Relaxed point defects in Sc2Ni (P-62m)

Each is one defect in a periodic cell, named by the atoms that it adds and removes. Nearby atoms may have rearranged, and its site needn't be the most stable one. Unless it was free, the lattice is the bulk crystal's, which may come from another functional.

One interstitial H atom (HNi6Sc12), relaxed in r2SCAN with the lattice free:
19
Lattice="3.2889 -5.7119 0 6.5911 0.0077 0 0 0 8.9998" pbc="T T T"
Ni 3.311 -5.675 0.028
Sc 5.975 -5.68 0.028
Sc 1.974 -3.37 0.028
Sc 5.242 -2.33 0.028
Sc 8.136 -5.694 2.239
Sc 0.881 -1.506 2.239
Sc 4.182 -4.166 2.293
Ni 6.608 -3.785 2.279
Ni 3.299 -1.875 2.279
Sc 5.992 -5.7 4.528
H 4.135 -4.247 4.528
Sc 1.948 -3.365 4.528
Sc 5.284 -2.257 4.528
Ni 6.588 0.001 4.528
Sc 8.136 -5.694 6.818
Sc 4.182 -4.166 6.764
Ni 6.608 -3.785 6.778
Ni 3.299 -1.875 6.778
Sc 0.881 -1.506 6.818
